Relaxed point defects in BaTiO3 (Amm2)

Each is one defect in a periodic cell, named by the atoms that it adds and removes. Nearby atoms may have rearranged, and its site needn't be the most stable one. Unless it was free, the lattice is the bulk crystal's, which may come from another functional.

One interstitial Co atom (Ba12CoO36Ti12, charge +2, atomic moments summing to 1 μB), loosely relaxed in r2SCAN:
61
Lattice="-7.9264 0 -5.7488 -3.9632 -8.5744 -2.8744 -3.9632 -2.8581 8.6232" pbc="T T T"
O -9.917 -7.177 -7.051
Ti -9.892 -8.576 -5.846
Ba -7.946 -5.706 -5.75
O -7.896 -8.526 -5.7
O -7.933 -2.875 -5.719
O -11.879 -8.674 -5.649
O -5.965 -1.362 -4.281
O -5.893 -7.088 -4.224
O -9.879 -4.373 -4.176
O -5.924 -4.304 -4.239
O -9.846 -7.159 -4.15
Ti -5.956 -5.681 -2.994
Ba -7.898 -8.561 -2.888
Ti -9.866 -5.711 -2.904
Ba -7.893 -2.862 -2.872
Ba -11.88 -8.613 -2.838
O -11.871 -5.759 -2.76
O -7.862 -5.71 -2.763
O -3.953 -5.63 -2.685
O -5.79 -4.289 -1.35
O -5.899 -1.486 -1.357
O -13.879 -9.949 -1.329
O -5.915 -7.251 -1.293
O -9.874 -7.197 -1.315
O -9.891 -4.285 -1.338
O -2.088 -4.276 -1.34
Co -3.941 -4.246 -1.343
O -9.9 -1.501 -1.346
O -1.964 -1.459 -1.342
Ti -13.835 -8.558 -0.101
Ti -5.96 -8.628 -0.071
Ti -9.871 -8.541 -0.056
Ti -9.929 -2.887 -0.105
Ba -11.906 -5.705 -0.016
Ba -7.868 -5.718 -0.002
O -7.87 -2.89 0.047
O -3.934 -2.927 0.042
Ti -5.97 -2.758 -0.019
Ti -1.94 -2.75 -0.035
O -11.896 -8.568 0.071
O -7.918 -8.621 0.068
Ba -3.947 -6.086 0.357
O -9.888 -9.998 1.523
O -9.904 -7.127 1.478
O -5.906 -4.366 1.532
O -9.915 -4.312 1.499
O -1.977 -1.469 1.492
O -5.912 -1.443 1.48
O -5.961 -7.175 1.567
Ti -9.92 -5.71 2.718
Ti -5.938 -5.722 2.794
Ba -7.915 -2.816 2.829
Ba -7.905 -8.558 2.875
O -7.933 -5.698 2.856
Ba -3.952 -2.893 2.852
O -5.964 -7.15 4.423
O -5.895 -4.188 4.362
Ba -7.916 -5.39 5.409
Ti -5.902 -2.784 5.642
Ba -7.905 -11.39 5.758
O -3.934 -2.845 5.812

One interstitial Co atom (Ba12CoO36Ti12, charge +4, atomic moments summing to 2.9 μB), loosely relaxed in r2SCAN:
61
Lattice="-7.9264 0 -5.7488 -3.9632 -8.5744 -2.8744 -3.9632 -2.8581 8.6232" pbc="T T T"
O -9.933 -7.168 -7.067
Ti -9.893 -8.572 -5.855
Ba -7.949 -5.711 -5.757
O -11.883 -8.679 -5.652
O -7.901 -8.518 -5.71
O -7.924 -2.895 -5.719
O -5.967 -1.357 -4.293
O -5.892 -7.1 -4.229
O -9.891 -4.361 -4.197
O -5.91 -4.321 -4.216
O -9.844 -7.147 -4.141
Ti -6.019 -5.716 -3.019
Ba -7.917 -8.554 -2.896
Ti -9.888 -5.695 -2.902
Ba -7.891 -2.847 -2.865
Ba -11.881 -8.594 -2.83
O -11.87 -5.76 -2.755
O -7.86 -5.701 -2.762
O -3.949 -5.564 -2.608
O -5.718 -4.306 -1.357
Co -3.948 -4.283 -1.354
O -9.9 -1.497 -1.353
O -5.888 -1.512 -1.354
O -13.888 -9.957 -1.338
O -9.87 -7.196 -1.313
O -5.905 -7.241 -1.303
O -9.892 -4.282 -1.344
O -2.172 -4.296 -1.345
O -1.982 -1.498 -1.323
Ti -13.759 -8.587 -0.125
O -3.938 -3.057 -0.065
Ti -9.964 -2.879 -0.121
Ba -15.834 -11.399 0.004
Ti -5.961 -8.594 -0.045
Ti -9.84 -8.477 -0.013
Ba -11.905 -5.697 -0.013
Ba -7.871 -5.709 0.002
O -7.873 -2.891 0.041
Ti -1.854 -2.708 0.042
O -11.891 -8.567 0.072
O -7.913 -8.613 0.06
Ti -6.036 -2.704 0.055
Ba -3.933 -6.12 0.391
O -9.888 -10 1.512
O -9.888 -7.13 1.474
O -5.894 -4.362 1.51
O -9.911 -4.32 1.502
O -5.896 -1.46 1.46
O -1.999 -1.477 1.48
O -5.964 -7.182 1.564
Ti -9.883 -5.686 2.719
Ti -5.939 -5.701 2.795
Ba -7.918 -2.813 2.844
Ba -7.908 -8.559 2.871
O -7.925 -5.695 2.852
Ba -3.956 -2.889 2.872
O -5.897 -4.194 4.348
O -5.976 -7.162 4.432
Ba -7.908 -5.367 5.396
Ti -5.915 -2.775 5.622
O -3.943 -2.853 5.807
